Relaxed structures: Pm-3m Fe4N(100) on P21/m Ir4Si5(001)

3 cells of Fe4N(100) on 2 of Ir4Si5(001), with [010] along [010]; the film is strained by +3.7% and −4.7% in the plane and +0.6% along its normal. The learned potential PET-MAD placed the film on the substrate, for up to three pairs of terminations. DFT then relaxed up to 6 Å on each side of the interface, with the rest of the substrate held and the rest of the film rigid, and the same atoms of each slab alone.

The interface (48 Fe, 16 Ir, 12 N and 20 Si atoms), relaxed in r2SCAN+rVV10:
96
Lattice="3.6115 0 0 0 11.7864 0 0 0 40.32" pbc="T T F"
Si 2.708 0.498 7.332
Si 2.708 6.391 7.332
Ir 0.902 4.96 7.688
Ir 0.902 10.853 7.688
Ir 2.707 2.453 8.753
Ir 2.707 8.347 8.753
Si 0.901 0.923 9.102
Si 0.901 6.816 9.102
Si 0.903 4.141 9.852
Si 0.903 10.034 9.852
Si 2.71 1.442 10.867
Si 2.71 7.336 10.867
Ir 0.902 0.126 11.437
Ir 0.902 6.019 11.437
Ir 2.707 3.705 11.48
Ir 2.707 9.598 11.48
Si 0.903 2.413 12.55
Si 0.903 8.306 12.55
Si 2.709 11.207 13.293
Si 2.709 5.261 13.362
Ir 0.904 0.695 14.191
Ir 2.71 8.913 14.19
Ir 2.71 3.072 14.322
Ir 0.904 6.573 14.269
Si 0.904 10.197 14.987
Si 0.904 4.319 15.33
Si 2.71 7.114 15.793
Si 2.712 1.363 15.94
Ir 0.906 11.743 16.837
Ir 2.712 9.457 16.876
Ir 2.712 3.49 17.217
Ir 0.906 5.907 17.204
Si 0.906 2.1 17.822
Si 2.712 7.43 18.072
Si 0.907 9.539 18.346
Si 2.712 11.446 18.378
Fe 0.907 3.879 19.401
Fe 2.713 5.481 19.407
Fe 2.713 1.972 19.631
Fe 0.907 7.313 19.608
Fe 0.907 11.732 19.576
Fe 2.713 9.457 19.732
Fe 2.713 11.575 21.324
Fe 0.908 1.81 21.42
N 0.908 3.745 21.418
Fe 2.714 3.812 21.423
Fe 0.907 9.623 21.392
N 0.907 11.637 21.433
Fe 0.908 5.686 21.49
N 0.908 7.637 21.494
Fe 2.714 7.669 21.467
Fe 2.714 1.782 23.35
Fe 0.908 11.597 23.339
Fe 0.909 3.733 23.353
Fe 2.714 5.705 23.394
Fe 0.909 7.692 23.378
Fe 2.714 9.648 23.355
Fe 0.909 1.778 25.285
N 0.909 3.742 25.285
Fe 2.715 3.742 25.285
Fe 0.909 5.707 25.285
N 0.909 7.671 25.285
Fe 2.715 7.671 25.285
Fe 0.909 9.636 25.285
N 0.909 11.6 25.285
Fe 2.715 11.6 25.285
Fe 2.715 1.778 27.19
Fe 0.909 3.742 27.19
Fe 2.715 5.707 27.19
Fe 0.909 7.671 27.19
Fe 2.715 9.636 27.19
Fe 0.909 11.6 27.19
Fe 0.909 1.778 29.096
N 0.909 3.742 29.096
Fe 2.715 3.742 29.096
Fe 0.909 5.707 29.096
N 0.909 7.671 29.096
Fe 2.715 7.671 29.096
Fe 0.909 9.636 29.096
N 0.909 11.6 29.096
Fe 2.715 11.6 29.096
Fe 2.715 1.778 31.001
Fe 0.909 3.742 31.001
Fe 2.715 5.707 31.001
Fe 0.909 7.671 31.001
Fe 2.715 9.636 31.001
Fe 0.909 11.6 31.001
Fe 0.909 1.778 32.906
N 0.909 3.742 32.906
Fe 2.715 3.742 32.906
Fe 0.909 5.707 32.906
N 0.909 7.671 32.906
Fe 2.715 7.671 32.906
Fe 0.909 9.636 32.906
N 0.909 11.6 32.906
Fe 2.715 11.6 32.906

The strained slab of Pm-3m Fe4N(100) alone (48 Fe and 12 N atoms), relaxed in r2SCAN+rVV10:
60
Lattice="3.6115 0 0 0 11.7864 0 0 0 26.88" pbc="T T F"
Fe 0.952 3.716 6.617
Fe 0.952 7.645 6.617
Fe 0.952 11.573 6.617
Fe 2.748 1.731 6.898
Fe 2.748 5.66 6.898
Fe 2.748 9.589 6.898
Fe 0.924 1.737 8.629
N 0.923 3.7 8.647
Fe 2.729 3.701 8.606
Fe 0.924 5.666 8.629
N 0.923 7.629 8.647
Fe 2.729 7.63 8.606
Fe 0.924 9.595 8.629
N 0.923 11.558 8.647
Fe 2.729 11.559 8.606
Fe 2.722 1.736 10.572
Fe 0.911 3.7 10.559
Fe 2.722 5.665 10.572
Fe 0.911 7.629 10.559
Fe 2.722 9.593 10.572
Fe 0.911 11.558 10.559
Fe 0.91 1.735 12.487
N 0.91 3.7 12.487
Fe 2.716 3.7 12.487
Fe 0.91 5.664 12.487
N 0.91 7.628 12.487
Fe 2.716 7.628 12.487
Fe 0.91 9.593 12.487
N 0.91 11.557 12.487
Fe 2.716 11.557 12.487
Fe 2.716 1.735 14.393
Fe 0.91 3.7 14.393
Fe 2.716 5.664 14.393
Fe 0.91 7.628 14.393
Fe 2.716 9.593 14.393
Fe 0.91 11.557 14.393
Fe 0.91 1.735 16.298
N 0.91 3.7 16.298
Fe 2.716 3.7 16.298
Fe 0.91 5.664 16.298
N 0.91 7.628 16.298
Fe 2.716 7.628 16.298
Fe 0.91 9.593 16.298
N 0.91 11.557 16.298
Fe 2.716 11.557 16.298
Fe 2.716 1.735 18.203
Fe 0.91 3.7 18.203
Fe 2.716 5.664 18.203
Fe 0.91 7.628 18.203
Fe 2.716 9.593 18.203
Fe 0.91 11.557 18.203
Fe 0.91 1.735 20.108
N 0.91 3.7 20.108
Fe 2.716 3.7 20.108
Fe 0.91 5.664 20.108
N 0.91 7.628 20.108
Fe 2.716 7.628 20.108
Fe 0.91 9.593 20.108
N 0.91 11.557 20.108
Fe 2.716 11.557 20.108

The interface (48 Fe, 16 Ir, 12 N and 20 Si atoms), relaxed in r2SCAN+rVV10:
96
Lattice="3.6115 0 0 0 11.7864 0 0 0 40.32" pbc="T T F"
Ir 2.711 2.473 7.421
Ir 2.711 8.366 7.421
Si 0.906 0.921 7.507
Si 0.906 6.814 7.507
Si 0.91 4.216 8.222
Si 0.91 10.109 8.222
Si 2.714 1.401 9.383
Si 2.714 7.295 9.383
Ir 0.906 0.095 9.944
Ir 0.906 5.988 9.944
Ir 2.711 3.705 9.988
Ir 2.711 9.598 9.988
Si 0.906 2.422 11.012
Si 0.906 8.315 11.012
Si 2.71 5.288 11.803
Si 2.71 11.181 11.803
Ir 0.903 0.685 12.705
Ir 2.709 3.047 12.723
Ir 0.903 6.579 12.705
Ir 2.709 8.94 12.723
Si 0.91 4.327 13.603
Si 0.896 10.223 13.599
Si 2.748 1.304 14.387
Si 2.673 7.199 14.38
Ir 0.932 0.024 15.404
Ir 0.879 5.919 15.407
Ir 2.656 9.507 15.544
Ir 2.772 3.61 15.57
Si 0.826 8.175 16.039
Si 0.989 2.269 16.057
Si 2.53 5.429 17.167
Si 2.877 11.295 17.18
Si 2.377 8.765 17.935
Ir 1.253 1.022 18.025
Si 3.038 2.844 17.962
Ir 0.541 6.955 18.017
Fe 3.455 4.737 19.625
Fe 1.978 10.59 19.592
Fe 1.452 2.906 19.748
Fe 2.227 6.843 19.801
Fe 0.26 8.78 19.844
Fe 3.28 0.944 19.907
Fe 1.735 4.825 21.599
N 1.791 10.736 21.583
Fe 3.599 10.688 21.635
Fe 1.582 0.892 21.661
N 1.595 2.864 21.686
Fe 3.401 2.898 21.669
Fe 0.111 6.77 21.701
N 1.911 6.775 21.702
Fe 1.909 8.757 21.703
Fe 3.486 0.887 23.582
Fe 1.68 2.868 23.585
Fe 3.542 4.813 23.599
Fe 1.791 6.767 23.595
Fe 3.603 8.753 23.6
Fe 1.738 10.715 23.558
Fe 1.72 0.889 25.508
N 1.72 2.854 25.508
Fe 3.526 2.854 25.508
Fe 1.72 4.818 25.508
N 1.72 6.783 25.508
Fe 3.526 6.783 25.508
Fe 1.72 8.747 25.508
N 1.72 10.711 25.508
Fe 3.526 10.711 25.508
Fe 3.526 0.889 27.413
Fe 1.72 2.854 27.413
Fe 3.526 4.818 27.413
Fe 1.72 6.783 27.413
Fe 3.526 8.747 27.413
Fe 1.72 10.711 27.413
Fe 1.72 0.889 29.318
N 1.72 2.854 29.318
Fe 3.526 2.854 29.318
Fe 1.72 4.818 29.318
N 1.72 6.783 29.318
Fe 3.526 6.783 29.318
Fe 1.72 8.747 29.318
N 1.72 10.711 29.318
Fe 3.526 10.711 29.318
Fe 3.526 0.889 31.224
Fe 1.72 2.854 31.224
Fe 3.526 4.818 31.224
Fe 1.72 6.783 31.224
Fe 3.526 8.747 31.224
Fe 1.72 10.711 31.224
Fe 1.72 0.889 33.129
N 1.72 2.854 33.129
Fe 3.526 2.854 33.129
Fe 1.72 4.818 33.129
N 1.72 6.783 33.129
Fe 3.526 6.783 33.129
Fe 1.72 8.747 33.129
N 1.72 10.711 33.129
Fe 3.526 10.711 33.129

The interface (48 Fe, 16 Ir, 12 N and 20 Si atoms), relaxed in r2SCAN+rVV10:
96
Lattice="3.6115 0 0 0 11.7864 0 0 0 40.32" pbc="T T F"
Si 0.901 4.235 7.08
Si 0.901 10.128 7.08
Si 2.707 1.398 7.963
Si 2.707 7.291 7.963
Ir 2.708 3.676 8.549
Ir 2.708 9.569 8.549
Ir 0.899 0.121 8.615
Ir 0.899 6.014 8.615
Si 0.903 2.403 9.636
Si 0.903 8.296 9.636
Si 2.708 5.306 10.418
Si 2.708 11.199 10.418
Ir 2.708 3.052 11.331
Ir 2.708 8.945 11.331
Ir 0.901 0.7 11.354
Ir 0.901 6.593 11.354
Si 0.903 4.336 12.239
Si 0.903 10.229 12.239
Si 2.709 1.319 13.004
Si 2.709 7.212 13.004
Ir 0.871 0.004 14.117
Ir 2.775 3.564 14.116
Ir 0.934 5.899 14.113
Ir 2.646 9.461 14.112
Si 0.986 2.251 14.718
Si 0.824 8.15 14.712
Si 2.734 5.426 15.687
Si 2.68 11.314 15.699
Si 2.475 8.744 16.444
Si 2.946 2.866 16.451
Ir 1.153 1.312 16.903
Ir 0.647 7.182 16.881
Ir 3.15 4.812 17.924
Ir 2.297 10.661 17.934
Si 1.327 3.281 18.278
Si 0.501 9.124 18.278
Fe 1.853 1.147 19.61
Fe 0.109 7.057 19.647
Fe 0.329 11.059 19.828
Fe 3.308 3.133 19.949
Fe 1.664 5.123 19.971
Fe 2.056 9.004 20.059
Fe 0.007 1.167 21.698
N 0.081 7.06 21.702
Fe 1.888 7.064 21.731
Fe 1.712 3.115 21.813
N 3.521 3.116 21.825
Fe 3.563 5.105 21.79
Fe 0.18 9.025 21.78
N 0.148 11.004 21.786
Fe 1.954 11.023 21.758
Fe 1.833 1.168 23.704
Fe 3.61 3.116 23.706
Fe 1.811 5.113 23.693
Fe 0.059 7.072 23.669
Fe 1.897 9.03 23.691
Fe 0.066 11.012 23.688
Fe 0.032 1.175 25.615
N 0.032 3.14 25.615
Fe 1.838 3.14 25.615
Fe 0.032 5.104 25.615
N 0.032 7.068 25.615
Fe 1.838 7.068 25.615
Fe 0.032 9.033 25.615
N 0.032 10.997 25.615
Fe 1.838 10.997 25.615
Fe 1.838 1.175 27.52
Fe 0.032 3.14 27.52
Fe 1.838 5.104 27.52
Fe 0.032 7.068 27.52
Fe 1.838 9.033 27.52
Fe 0.032 10.997 27.52
Fe 0.032 1.175 29.425
N 0.032 3.14 29.425
Fe 1.838 3.14 29.425
Fe 0.032 5.104 29.425
N 0.032 7.068 29.425
Fe 1.838 7.068 29.425
Fe 0.032 9.033 29.425
N 0.032 10.997 29.425
Fe 1.838 10.997 29.425
Fe 1.838 1.175 31.331
Fe 0.032 3.14 31.331
Fe 1.838 5.104 31.331
Fe 0.032 7.068 31.331
Fe 1.838 9.033 31.331
Fe 0.032 10.997 31.331
Fe 0.032 1.175 33.236
N 0.032 3.14 33.236
Fe 1.838 3.14 33.236
Fe 0.032 5.104 33.236
N 0.032 7.068 33.236
Fe 1.838 7.068 33.236
Fe 0.032 9.033 33.236
N 0.032 10.997 33.236
Fe 1.838 10.997 33.236
